Relaxed structures from a DFT study of the etch step *NbOF + *F → NbOF2(g) (the Nb is an adatom, and takes F from the terrace) on Nb(110) with 0.8 F per nm² on its terrace

They can include metastable forms and reference structures, such as a clean host or a free molecule. Learned potentials proposed many of the starting structures, and made any amorphous part.

A slab (2 F, 65 Nb and 1 O atoms), relaxed in r2SCAN+rVV10 with the first 32 atoms held:
68
Lattice="11.4108 0 0 -3.8036 10.7582 0 0 0 22.5" pbc="T T F"
Nb 0.951 1.345 6
Nb 3.804 1.345 6
Nb 6.656 1.345 6
Nb 9.509 1.345 6
Nb 0 4.034 6
Nb 2.853 4.034 6
Nb 5.705 4.034 6
Nb 8.558 4.034 6
Nb -0.951 6.724 6
Nb 1.902 6.724 6
Nb 4.755 6.724 6
Nb 7.607 6.724 6
Nb -1.902 9.413 6
Nb 0.951 9.413 6
Nb 3.804 9.413 6
Nb 6.656 9.413 6
Nb 0 0 8.329
Nb 2.853 0 8.329
Nb 5.705 0 8.329
Nb 8.558 0 8.329
Nb -0.951 2.69 8.329
Nb 1.902 2.69 8.329
Nb 4.755 2.69 8.329
Nb 7.607 2.69 8.329
Nb -1.902 5.379 8.329
Nb 0.951 5.379 8.329
Nb 3.804 5.379 8.329
Nb 6.656 5.379 8.329
Nb -2.853 8.069 8.329
Nb 0 8.069 8.329
Nb 2.853 8.069 8.329
Nb 5.705 8.069 8.329
Nb 0.915 1.332 10.624
Nb 9.511 1.337 10.641
Nb 8.561 4.025 10.638
Nb 2.85 4.062 10.594
Nb 6.662 9.405 10.624
Nb 6.678 1.327 10.68
Nb 3.807 1.354 10.667
Nb 5.738 4.024 10.676
Nb -0.045 4.07 10.653
Nb -0.951 6.738 10.688
Nb 1.878 6.732 10.709
Nb 4.763 6.704 10.694
Nb 7.619 6.719 10.662
Nb -1.917 9.421 10.659
Nb 0.934 9.423 10.671
Nb 3.81 9.389 10.662
Nb 1.774 2.701 12.739
Nb 7.716 2.621 12.928
Nb 10.403 2.702 12.906
Nb 6.765 5.272 12.936
Nb 9.458 5.394 12.918
Nb -0.068 8.144 12.939
Nb 2.759 8.116 12.86
Nb 8.53 8.122 12.878
Nb 1.981 10.674 12.89
Nb 4.806 10.71 12.914
Nb 7.573 10.733 12.902
Nb 2.847 0.13 13.035
Nb 4.761 2.648 12.955
Nb 3.834 5.306 13.027
Nb 5.754 8.052 12.959
Nb 0.849 5.448 13.192
O 3.275 1.896 14.235
F 5.315 6.377 14.289
Nb 2.584 3.771 14.823
F 1.164 5.136 15.328

A slab (2 F, 65 Nb and 1 O atoms), relaxed in r2SCAN+rVV10 with the first 32 atoms held:
68
Lattice="11.4108 0 0 -3.8036 10.7582 0 0 0 22.5" pbc="T T F"
Nb 0.951 1.345 6
Nb 3.804 1.345 6
Nb 6.656 1.345 6
Nb 9.509 1.345 6
Nb 0 4.034 6
Nb 2.853 4.034 6
Nb 5.705 4.034 6
Nb 8.558 4.034 6
Nb -0.951 6.724 6
Nb 1.902 6.724 6
Nb 4.755 6.724 6
Nb 7.607 6.724 6
Nb -1.902 9.413 6
Nb 0.951 9.413 6
Nb 3.804 9.413 6
Nb 6.656 9.413 6
Nb 0 0 8.329
Nb 2.853 0 8.329
Nb 5.705 0 8.329
Nb 8.558 0 8.329
Nb -0.951 2.69 8.329
Nb 1.902 2.69 8.329
Nb 4.755 2.69 8.329
Nb 7.607 2.69 8.329
Nb -1.902 5.379 8.329
Nb 0.951 5.379 8.329
Nb 3.804 5.379 8.329
Nb 6.656 5.379 8.329
Nb -2.853 8.069 8.329
Nb 0 8.069 8.329
Nb 2.853 8.069 8.329
Nb 5.705 8.069 8.329
Nb 9.542 1.311 10.639
Nb -0.025 3.998 10.614
Nb 2.833 4.011 10.629
Nb 1.897 6.758 10.628
Nb 4.786 6.77 10.629
Nb 6.667 9.42 10.641
Nb 6.675 1.314 10.676
Nb 0.955 1.355 10.673
Nb 3.796 1.371 10.684
Nb 5.748 4.009 10.699
Nb 8.578 4.008 10.668
Nb -1.016 6.748 10.669
Nb 7.591 6.733 10.652
Nb -1.915 9.437 10.663
Nb 0.909 9.439 10.692
Nb 3.807 9.402 10.68
Nb 0.85 5.438 12.816
Nb 3.88 5.461 12.751
Nb 0.008 0.029 12.919
Nb 2.795 0.075 12.904
Nb 7.767 2.556 12.915
Nb -0.848 2.676 12.909
Nb 9.375 5.425 12.881
Nb 8.462 8.131 12.927
Nb 4.823 10.687 12.905
Nb 1.872 10.755 12.854
Nb 4.822 2.675 12.988
Nb 6.779 5.329 13.006
Nb 2.804 7.998 13.011
Nb -0.113 8.127 13.005
Nb 5.707 8.069 12.975
Nb 1.956 2.817 13.145
F 6.342 3.586 14.307
O 1.333 7.087 14.256
Nb 2.367 5.397 14.816
F 2.38 3.403 15.246

A slab (2 F, 65 Nb and 1 O atoms), relaxed in r2SCAN+rVV10 with the first 32 atoms held:
68
Lattice="11.4108 0 0 -3.8036 10.7582 0 0 0 22.5" pbc="T T F"
Nb 0.951 1.345 6
Nb 3.804 1.345 6
Nb 6.656 1.345 6
Nb 9.509 1.345 6
Nb 0 4.034 6
Nb 2.853 4.034 6
Nb 5.705 4.034 6
Nb 8.558 4.034 6
Nb -0.951 6.724 6
Nb 1.902 6.724 6
Nb 4.755 6.724 6
Nb 7.607 6.724 6
Nb -1.902 9.413 6
Nb 0.951 9.413 6
Nb 3.804 9.413 6
Nb 6.656 9.413 6
Nb 0 0 8.329
Nb 2.853 0 8.329
Nb 5.705 0 8.329
Nb 8.558 0 8.329
Nb -0.951 2.69 8.329
Nb 1.902 2.69 8.329
Nb 4.755 2.69 8.329
Nb 7.607 2.69 8.329
Nb -1.902 5.379 8.329
Nb 0.951 5.379 8.329
Nb 3.804 5.379 8.329
Nb 6.656 5.379 8.329
Nb -2.853 8.069 8.329
Nb 0 8.069 8.329
Nb 2.853 8.069 8.329
Nb 5.705 8.069 8.329
Nb 0.978 1.323 10.624
Nb 2.82 4.025 10.634
Nb -0.962 6.73 10.637
Nb 4.738 6.745 10.593
Nb -1.892 9.416 10.639
Nb 6.65 1.346 10.667
Nb 9.52 1.314 10.668
Nb 3.816 1.355 10.665
Nb 0.005 4.026 10.664
Nb 5.714 4.036 10.685
Nb 8.589 4.016 10.704
Nb 7.627 6.722 10.66
Nb 1.84 6.763 10.655
Nb 0.947 9.429 10.686
Nb 3.765 9.421 10.687
Nb 6.661 9.398 10.666
Nb 3.663 5.405 12.76
Nb 2.846 0.046 12.904
Nb 5.674 0.09 12.919
Nb -0.808 2.579 12.892
Nb 1.926 2.649 12.907
Nb 7.721 2.576 12.926
Nb 0.854 5.413 12.908
Nb 5.69 8.02 12.891
Nb 8.56 8.037 12.899
Nb -0.107 8.108 12.908
Nb -3.74 10.724 12.909
Nb 4.744 10.741 12.892
Nb -1.827 5.344 12.962
Nb 6.651 5.371 12.968
Nb 4.758 2.846 13.054
Nb 2.722 8.134 13.174
F 8.093 4.294 14.299
O 5.167 4.638 14.255
Nb 4.528 6.537 14.816
F 3.08 7.865 15.311

A molecule (2 F, 1 Nb and 1 O atoms, net moment 1 μB), relaxed in r2SCAN+rVV10:
4
pbc="F F F"
Nb 0.005 0.097 -0.218
O -0.13 -1.566 -0.504
F -1.599 0.866 0.383
F 1.725 0.604 0.339

A slab (2 F, 65 Nb and 1 O atoms), relaxed in r2SCAN+rVV10 with the first 32 atoms held:
68
Lattice="11.4108 0 0 -3.8036 10.7582 0 0 0 22.5" pbc="T T F"
Nb 0.951 1.345 6
Nb 3.804 1.345 6
Nb 6.656 1.345 6
Nb 9.509 1.345 6
Nb 0 4.034 6
Nb 2.853 4.034 6
Nb 5.705 4.034 6
Nb 8.558 4.034 6
Nb -0.951 6.724 6
Nb 1.902 6.724 6
Nb 4.755 6.724 6
Nb 7.607 6.724 6
Nb -1.902 9.413 6
Nb 0.951 9.413 6
Nb 3.804 9.413 6
Nb 6.656 9.413 6
Nb 0 0 8.329
Nb 2.853 0 8.329
Nb 5.705 0 8.329
Nb 8.558 0 8.329
Nb -0.951 2.69 8.329
Nb 1.902 2.69 8.329
Nb 4.755 2.69 8.329
Nb 7.607 2.69 8.329
Nb -1.902 5.379 8.329
Nb 0.951 5.379 8.329
Nb 3.804 5.379 8.329
Nb 6.656 5.379 8.329
Nb -2.853 8.069 8.329
Nb 0 8.069 8.329
Nb 2.853 8.069 8.329
Nb 5.705 8.069 8.329
Nb 0.963 1.3 10.623
Nb 2.867 4.016 10.631
Nb 4.742 6.735 10.649
Nb -1.912 9.411 10.642
Nb 0.96 9.407 10.642
Nb 6.639 9.418 10.637
Nb 3.857 1.305 10.66
Nb 6.669 1.348 10.689
Nb 9.516 1.351 10.685
Nb 0.002 4.022 10.686
Nb 5.719 4.013 10.701
Nb 8.566 4.028 10.682
Nb -0.975 6.742 10.677
Nb 1.887 6.748 10.656
Nb 7.58 6.722 10.652
Nb 3.807 9.422 10.656
Nb 1.959 2.501 12.767
Nb 7.673 2.657 12.916
Nb 0.913 5.365 12.918
Nb 3.773 5.421 12.869
Nb 6.661 5.368 12.889
Nb 9.384 5.446 12.866
Nb -0.079 8.133 12.915
Nb 2.804 8.082 12.928
Nb 5.672 8.095 12.916
Nb 8.483 8.114 12.905
Nb -0.893 10.668 12.892
Nb 1.973 10.696 12.905
Nb 4.816 10.746 12.91
Nb 7.595 10.741 12.92
Nb -0.815 2.718 13.053
Nb 4.773 2.632 13.199
O 0.9 3.774 14.263
Nb 2.757 4.039 14.966
F 4.436 2.892 15.258
F 2.868 4.784 16.706

A slab (2 F, 65 Nb and 1 O atoms), relaxed in r2SCAN+rVV10 with the first 32 atoms held:
68
Lattice="11.4108 0 0 -3.8036 10.7582 0 0 0 22.5" pbc="T T F"
Nb 0.951 1.345 6
Nb 3.804 1.345 6
Nb 6.656 1.345 6
Nb 9.509 1.345 6
Nb 0 4.034 6
Nb 2.853 4.034 6
Nb 5.705 4.034 6
Nb 8.558 4.034 6
Nb -0.951 6.724 6
Nb 1.902 6.724 6
Nb 4.755 6.724 6
Nb 7.607 6.724 6
Nb -1.902 9.413 6
Nb 0.951 9.413 6
Nb 3.804 9.413 6
Nb 6.656 9.413 6
Nb 0 0 8.329
Nb 2.853 0 8.329
Nb 5.705 0 8.329
Nb 8.558 0 8.329
Nb -0.951 2.69 8.329
Nb 1.902 2.69 8.329
Nb 4.755 2.69 8.329
Nb 7.607 2.69 8.329
Nb -1.902 5.379 8.329
Nb 0.951 5.379 8.329
Nb 3.804 5.379 8.329
Nb 6.656 5.379 8.329
Nb -2.853 8.069 8.329
Nb 0 8.069 8.329
Nb 2.853 8.069 8.329
Nb 5.705 8.069 8.329
Nb 0.968 1.333 10.629
Nb -0.005 4.024 10.643
Nb 2.82 4.034 10.616
Nb -0.969 6.717 10.639
Nb 4.743 6.745 10.634
Nb 1.844 6.755 10.642
Nb 3.804 1.349 10.671
Nb 6.64 1.34 10.682
Nb 9.506 1.318 10.652
Nb 5.701 4.03 10.678
Nb 8.571 4.015 10.677
Nb 7.625 6.724 10.66
Nb -1.885 9.413 10.652
Nb 0.954 9.42 10.687
Nb 3.776 9.415 10.733
Nb 6.66 9.386 10.685
Nb 3.667 5.377 12.747
Nb -3.733 10.737 12.844
Nb 8.492 0.031 12.878
Nb 2.843 0.058 12.908
Nb -0.904 2.643 12.9
Nb 7.701 2.568 12.89
Nb 1.896 2.675 12.905
Nb -1.836 5.306 12.917
Nb 6.645 5.318 12.937
Nb 0.869 5.403 12.879
Nb -2.826 7.992 12.888
Nb -0.076 8.093 12.902
Nb 5.621 0.046 12.953
Nb 5.716 7.997 13.019
Nb 4.717 2.81 13.06
Nb 2.711 8.047 13.196
O 5.136 4.617 14.285
Nb 4.625 6.47 14.918
F 5.678 8.201 15.201
F 3.08 7.798 15.279

A slab (2 F, 65 Nb and 1 O atoms), relaxed in r2SCAN+rVV10 with the first 32 atoms held:
68
Lattice="11.4108 0 0 -3.8036 10.7582 0 0 0 22.5" pbc="T T F"
Nb 0.951 1.345 6
Nb 3.804 1.345 6
Nb 6.656 1.345 6
Nb 9.509 1.345 6
Nb 0 4.034 6
Nb 2.853 4.034 6
Nb 5.705 4.034 6
Nb 8.558 4.034 6
Nb -0.951 6.724 6
Nb 1.902 6.724 6
Nb 4.755 6.724 6
Nb 7.607 6.724 6
Nb -1.902 9.413 6
Nb 0.951 9.413 6
Nb 3.804 9.413 6
Nb 6.656 9.413 6
Nb 0 0 8.329
Nb 2.853 0 8.329
Nb 5.705 0 8.329
Nb 8.558 0 8.329
Nb -0.951 2.69 8.329
Nb 1.902 2.69 8.329
Nb 4.755 2.69 8.329
Nb 7.607 2.69 8.329
Nb -1.902 5.379 8.329
Nb 0.951 5.379 8.329
Nb 3.804 5.379 8.329
Nb 6.656 5.379 8.329
Nb -2.853 8.069 8.329
Nb 0 8.069 8.329
Nb 2.853 8.069 8.329
Nb 5.705 8.069 8.329
Nb 0.957 1.336 10.632
Nb 9.511 1.317 10.65
Nb 0.008 4.018 10.64
Nb 2.823 4.024 10.631
Nb -0.957 6.728 10.645
Nb 4.75 6.751 10.6
Nb -1.894 9.432 10.65
Nb 6.644 1.346 10.674
Nb 3.806 1.359 10.675
Nb 5.721 4.023 10.68
Nb 8.59 4.013 10.685
Nb 7.64 6.708 10.692
Nb 1.851 6.765 10.66
Nb 0.936 9.437 10.68
Nb 3.764 9.429 10.686
Nb 6.646 9.408 10.679
Nb 3.685 5.406 12.745
Nb 0.011 0.012 12.913
Nb 2.824 0.077 12.906
Nb 5.648 0.068 12.941
Nb -0.874 2.622 12.913
Nb 7.722 2.592 12.879
Nb 1.888 2.682 12.914
Nb -1.761 5.305 12.924
Nb 0.882 5.393 12.887
Nb -2.784 8.056 12.897
Nb -0.114 8.126 12.918
Nb 5.666 8.052 12.877
Nb 4.731 10.721 12.899
Nb 6.725 5.254 12.992
Nb 4.786 2.839 13.053
Nb 2.714 8.155 13.163
O 5.131 4.609 14.246
F 6.643 6.788 14.684
Nb 4.516 6.585 14.804
F 2.983 7.758 15.332
